Relaxed structures from a DFT study of atomic F adsorbed on Ir(211) precovered with 5.5 F per nm²

They can include metastable forms and reference structures, such as a clean host or a free molecule. Learned potentials proposed many of the starting structures, and made any amorphous part.

A slab (F6Ir72), relaxed in rev-vdW-DF2 with the first 36 atoms held:
78
Lattice="10.5678 0 0 -2.1136 10.3543 0 0 0 25" pbc="T T F"
Ir 9.511 0.863 6
Ir 7.397 2.589 6
Ir 5.284 4.314 6
Ir 3.17 6.04 6
Ir 1.057 7.766 6
Ir -1.057 9.492 6
Ir 3.523 0 6.788
Ir 1.409 1.726 6.788
Ir -0.705 3.451 6.788
Ir 7.75 5.177 6.788
Ir 5.636 6.903 6.788
Ir 3.523 8.629 6.788
Ir 5.988 0.863 7.575
Ir 3.875 2.589 7.575
Ir 1.761 4.314 7.575
Ir -0.352 6.04 7.575
Ir 8.102 7.766 7.575
Ir 5.988 9.492 7.575
Ir 0 0 8.363
Ir 8.454 1.726 8.363
Ir 6.341 3.451 8.363
Ir 4.227 5.177 8.363
Ir 2.114 6.903 8.363
Ir 0 8.629 8.363
Ir 2.466 0.863 9.151
Ir 0.352 2.589 9.151
Ir 8.806 4.314 9.151
Ir 6.693 6.04 9.151
Ir 4.579 7.766 9.151
Ir 2.466 9.492 9.151
Ir 7.045 0 9.938
Ir 4.932 1.726 9.938
Ir 2.818 3.451 9.938
Ir 0.705 5.177 9.938
Ir -1.409 6.903 9.938
Ir 7.045 8.629 9.938
Ir 9.493 0.841 10.711
Ir 7.378 2.565 10.698
Ir 5.266 4.292 10.71
Ir 3.151 6.016 10.698
Ir 1.039 7.744 10.71
Ir -1.076 9.467 10.698
Ir 1.397 1.708 11.45
Ir 9.848 3.436 11.451
Ir 7.737 5.159 11.451
Ir 5.621 6.887 11.451
Ir 3.51 8.611 11.45
Ir 1.394 10.339 11.451
Ir 5.998 0.874 12.294
Ir 1.771 4.327 12.294
Ir 8.112 7.778 12.294
Ir 3.892 2.609 12.353
Ir -0.335 6.061 12.353
Ir 6.006 9.513 12.353
Ir 0.025 0.021 13.108
Ir 8.471 1.754 13.108
Ir 6.364 3.473 13.108
Ir 4.243 5.205 13.108
Ir 2.138 6.924 13.108
Ir 0.015 8.657 13.108
Ir 0.343 2.578 13.744
Ir 6.685 6.029 13.744
Ir 2.458 9.48 13.744
Ir 2.445 0.837 13.758
Ir 8.786 4.288 13.758
Ir 4.558 7.74 13.758
Ir 4.933 1.66 14.565
Ir 2.754 3.441 14.565
Ir 0.708 5.112 14.565
Ir 9.094 6.893 14.565
Ir 7.046 8.564 14.565
Ir 4.868 10.342 14.565
F 4.312 3.124 15.957
F 0.084 6.575 15.956
F 6.425 10.026 15.958
F 5.888 0.74 16.23
F 1.659 4.191 16.23
F 8.001 7.642 16.23

A slab (F6Ir72), relaxed in rev-vdW-DF2 with the first 36 atoms held:
78
Lattice="10.5678 0 0 -2.1136 10.3543 0 0 0 25" pbc="T T F"
Ir 9.511 0.863 6
Ir 7.397 2.589 6
Ir 5.284 4.314 6
Ir 3.17 6.04 6
Ir 1.057 7.766 6
Ir -1.057 9.492 6
Ir 3.523 0 6.788
Ir 1.409 1.726 6.788
Ir -0.705 3.451 6.788
Ir 7.75 5.177 6.788
Ir 5.636 6.903 6.788
Ir 3.523 8.629 6.788
Ir 5.988 0.863 7.575
Ir 3.875 2.589 7.575
Ir 1.761 4.314 7.575
Ir -0.352 6.04 7.575
Ir 8.102 7.766 7.575
Ir 5.988 9.492 7.575
Ir 0 0 8.363
Ir 8.454 1.726 8.363
Ir 6.341 3.451 8.363
Ir 4.227 5.177 8.363
Ir 2.114 6.903 8.363
Ir 0 8.629 8.363
Ir 2.466 0.863 9.151
Ir 0.352 2.589 9.151
Ir 8.806 4.314 9.151
Ir 6.693 6.04 9.151
Ir 4.579 7.766 9.151
Ir 2.466 9.492 9.151
Ir 7.045 0 9.938
Ir 4.932 1.726 9.938
Ir 2.818 3.451 9.938
Ir 0.705 5.177 9.938
Ir -1.409 6.903 9.938
Ir 7.045 8.629 9.938
Ir 9.492 0.839 10.715
Ir 7.378 2.565 10.715
Ir 5.265 4.291 10.715
Ir 3.151 6.016 10.715
Ir 1.037 7.742 10.715
Ir -1.076 9.468 10.715
Ir 1.394 1.707 11.455
Ir 9.848 3.433 11.455
Ir 7.735 5.159 11.455
Ir 5.621 6.884 11.455
Ir 3.507 8.61 11.455
Ir 1.394 10.336 11.455
Ir 6.001 0.878 12.307
Ir 3.887 2.604 12.307
Ir 1.774 4.329 12.307
Ir -0.34 6.055 12.307
Ir 8.114 7.781 12.307
Ir 6.001 9.507 12.307
Ir 0.018 0.022 13.119
Ir 8.472 1.748 13.119
Ir 6.359 3.473 13.119
Ir 4.245 5.199 13.119
Ir 2.132 6.925 13.119
Ir 0.018 8.651 13.119
Ir 2.465 0.862 13.765
Ir 0.351 2.587 13.766
Ir 8.806 4.313 13.765
Ir 6.692 6.039 13.766
Ir 4.579 7.765 13.766
Ir 2.465 9.49 13.766
Ir 4.885 1.668 14.56
Ir 2.771 3.393 14.56
Ir 0.658 5.12 14.56
Ir 9.111 6.845 14.56
Ir 6.998 8.571 14.56
Ir 4.884 10.296 14.56
F 7.309 0.323 16.384
F 5.192 2.045 16.385
F 3.083 3.776 16.384
F 0.965 5.497 16.385
F -1.145 7.226 16.384
F 7.306 8.947 16.385

A slab (F7Ir72), relaxed in rev-vdW-DF2 with the first 36 atoms held:
79
Lattice="10.5678 0 0 -2.1136 10.3543 0 0 0 22.5" pbc="T T F"
Ir 9.511 0.863 6
Ir 7.397 2.589 6
Ir 5.284 4.314 6
Ir 3.17 6.04 6
Ir 1.057 7.766 6
Ir -1.057 9.492 6
Ir 3.523 0 6.788
Ir 1.409 1.726 6.788
Ir -0.705 3.451 6.788
Ir 7.75 5.177 6.788
Ir 5.636 6.903 6.788
Ir 3.523 8.629 6.788
Ir 5.988 0.863 7.575
Ir 3.875 2.589 7.575
Ir 1.761 4.314 7.575
Ir -0.352 6.04 7.575
Ir 8.102 7.766 7.575
Ir 5.988 9.492 7.575
Ir 0 0 8.363
Ir 8.454 1.726 8.363
Ir 6.341 3.451 8.363
Ir 4.227 5.177 8.363
Ir 2.114 6.903 8.363
Ir 0 8.629 8.363
Ir 2.466 0.863 9.151
Ir 0.352 2.589 9.151
Ir 8.806 4.314 9.151
Ir 6.693 6.04 9.151
Ir 4.579 7.766 9.151
Ir 2.466 9.492 9.151
Ir 7.045 0 9.938
Ir 4.932 1.726 9.938
Ir 2.818 3.451 9.938
Ir 0.705 5.177 9.938
Ir -1.409 6.903 9.938
Ir 7.045 8.629 9.938
Ir 9.493 0.843 10.71
Ir 7.379 2.567 10.714
Ir 5.268 4.292 10.71
Ir 3.152 6.018 10.712
Ir 1.042 7.748 10.713
Ir -1.075 9.469 10.712
Ir 1.392 1.713 11.449
Ir 5.628 6.884 11.449
Ir 9.836 3.444 11.489
Ir 7.748 5.149 11.489
Ir 3.506 8.607 11.457
Ir 1.392 10.334 11.457
Ir 5.998 0.874 12.308
Ir 3.889 2.603 12.307
Ir 1.773 4.33 12.307
Ir -0.361 6.029 12.319
Ir 8.115 7.78 12.307
Ir 6 9.508 12.307
Ir 0.023 0.025 13.115
Ir 8.471 1.73 13.096
Ir 6.342 3.469 13.096
Ir 4.247 5.205 13.115
Ir 2.123 6.918 13.121
Ir 0.013 8.641 13.121
Ir 2.464 0.862 13.764
Ir 0.377 2.579 13.765
Ir 8.797 4.303 13.818
Ir 6.679 6.062 13.765
Ir 4.579 7.763 13.764
Ir 2.461 9.485 13.763
Ir 4.886 1.665 14.562
Ir 2.782 3.395 14.563
Ir 0.72 5.174 14.564
Ir 9.153 6.917 14.564
Ir 6.998 8.581 14.563
Ir 4.882 10.297 14.562
F 8.461 3.891 15.69
F 7.276 0.292 16.393
F 5.168 2.009 16.394
F 3.103 3.784 16.382
F 0.86 5.362 16.435
F -1.261 7.091 16.435
F 7.314 8.975 16.382

A slab (F7Ir72), relaxed in rev-vdW-DF2 with the first 36 atoms held:
79
Lattice="10.5678 0 0 -2.1136 10.3543 0 0 0 22.5" pbc="T T F"
Ir 9.511 0.863 6
Ir 7.397 2.589 6
Ir 5.284 4.314 6
Ir 3.17 6.04 6
Ir 1.057 7.766 6
Ir -1.057 9.492 6
Ir 3.523 0 6.788
Ir 1.409 1.726 6.788
Ir -0.705 3.451 6.788
Ir 7.75 5.177 6.788
Ir 5.636 6.903 6.788
Ir 3.523 8.629 6.788
Ir 5.988 0.863 7.575
Ir 3.875 2.589 7.575
Ir 1.761 4.314 7.575
Ir -0.352 6.04 7.575
Ir 8.102 7.766 7.575
Ir 5.988 9.492 7.575
Ir 0 0 8.363
Ir 8.454 1.726 8.363
Ir 6.341 3.451 8.363
Ir 4.227 5.177 8.363
Ir 2.114 6.903 8.363
Ir 0 8.629 8.363
Ir 2.466 0.863 9.151
Ir 0.352 2.589 9.151
Ir 8.806 4.314 9.151
Ir 6.693 6.04 9.151
Ir 4.579 7.766 9.151
Ir 2.466 9.492 9.151
Ir 7.045 0 9.938
Ir 4.932 1.726 9.938
Ir 2.818 3.451 9.938
Ir 0.705 5.177 9.938
Ir -1.409 6.903 9.938
Ir 7.045 8.629 9.938
Ir 9.493 0.84 10.694
Ir 7.38 2.567 10.713
Ir 5.265 4.292 10.694
Ir 3.153 6.022 10.706
Ir 1.039 7.744 10.698
Ir -1.071 9.471 10.706
Ir 1.398 1.709 11.445
Ir 5.621 6.889 11.445
Ir 9.848 3.431 11.45
Ir 7.732 5.158 11.45
Ir 3.494 8.626 11.488
Ir 1.412 10.326 11.488
Ir 3.885 2.602 12.287
Ir 1.776 4.337 12.349
Ir -0.344 6.051 12.293
Ir 8.121 7.784 12.349
Ir 5.999 9.504 12.287
Ir 5.994 0.87 12.38
Ir 0.016 0.034 13.104
Ir 8.474 1.746 13.103
Ir 6.356 3.475 13.103
Ir 4.257 5.2 13.104
Ir 2.13 6.915 13.084
Ir 0.009 8.647 13.084
Ir 2.433 0.874 13.743
Ir 8.8 4.307 13.743
Ir 4.596 7.736 13.743
Ir 0.327 2.563 13.756
Ir 6.673 6.01 13.756
Ir 2.448 9.47 13.82
Ir 4.849 1.793 14.576
Ir 2.814 3.401 14.563
Ir 0.643 5.166 14.569
Ir 9.16 6.841 14.569
Ir 6.996 8.615 14.563
Ir 5.013 10.287 14.576
F 2.154 9.108 15.72
F 6.38 1.344 15.923
F 2.215 4.886 15.937
F 8.57 8.326 15.937
F 3.763 2.474 16.245
F -0.468 5.899 16.225
F 5.897 9.359 16.245

A slab (F7Ir72), relaxed in rev-vdW-DF2 with the first 36 atoms held:
79
Lattice="10.5678 0 0 -2.1136 10.3543 0 0 0 22.5" pbc="T T F"
Ir 9.511 0.863 6
Ir 7.397 2.589 6
Ir 5.284 4.314 6
Ir 3.17 6.04 6
Ir 1.057 7.766 6
Ir -1.057 9.492 6
Ir 3.523 0 6.788
Ir 1.409 1.726 6.788
Ir -0.705 3.451 6.788
Ir 7.75 5.177 6.788
Ir 5.636 6.903 6.788
Ir 3.523 8.629 6.788
Ir 5.988 0.863 7.575
Ir 3.875 2.589 7.575
Ir 1.761 4.314 7.575
Ir -0.352 6.04 7.575
Ir 8.102 7.766 7.575
Ir 5.988 9.492 7.575
Ir 0 0 8.363
Ir 8.454 1.726 8.363
Ir 6.341 3.451 8.363
Ir 4.227 5.177 8.363
Ir 2.114 6.903 8.363
Ir 0 8.629 8.363
Ir 2.466 0.863 9.151
Ir 0.352 2.589 9.151
Ir 8.806 4.314 9.151
Ir 6.693 6.04 9.151
Ir 4.579 7.766 9.151
Ir 2.466 9.492 9.151
Ir 7.045 0 9.938
Ir 4.932 1.726 9.938
Ir 2.818 3.451 9.938
Ir 0.705 5.177 9.938
Ir -1.409 6.903 9.938
Ir 7.045 8.629 9.938
Ir 9.495 0.831 10.738
Ir 7.378 2.567 10.705
Ir 5.265 4.289 10.713
Ir 3.149 6.016 10.713
Ir 1.039 7.742 10.705
Ir -1.085 9.47 10.738
Ir 1.395 1.709 11.461
Ir 9.846 3.433 11.45
Ir 7.733 5.161 11.455
Ir 5.62 6.883 11.456
Ir 3.51 8.609 11.455
Ir 1.394 10.334 11.45
Ir 6.002 0.875 12.304
Ir 3.894 2.609 12.302
Ir 1.777 4.337 12.302
Ir -0.344 6.056 12.304
Ir 8.11 7.77 12.313
Ir 5.991 9.501 12.313
Ir 0.045 0.056 13.142
Ir 8.469 1.754 13.108
Ir 6.36 3.461 13.111
Ir 4.246 5.2 13.106
Ir 2.119 6.924 13.111
Ir 0.025 8.649 13.108
Ir 2.507 0.868 13.764
Ir 0.349 2.63 13.764
Ir 8.802 4.317 13.767
Ir 6.692 6.022 13.758
Ir 4.562 7.761 13.758
Ir 2.469 9.487 13.767
Ir 4.896 1.674 14.562
Ir 2.773 3.396 14.557
Ir 0.661 5.132 14.562
Ir 9.117 6.842 14.559
Ir 6.933 8.491 14.598
Ir 4.881 10.301 14.559
F 8.233 10.083 15.226
F 7.391 0.351 16.358
F 5.218 2.055 16.384
F 3.112 3.811 16.367
F 0.971 5.524 16.384
F -1.135 7.312 16.358
F 6.684 8.185 16.467
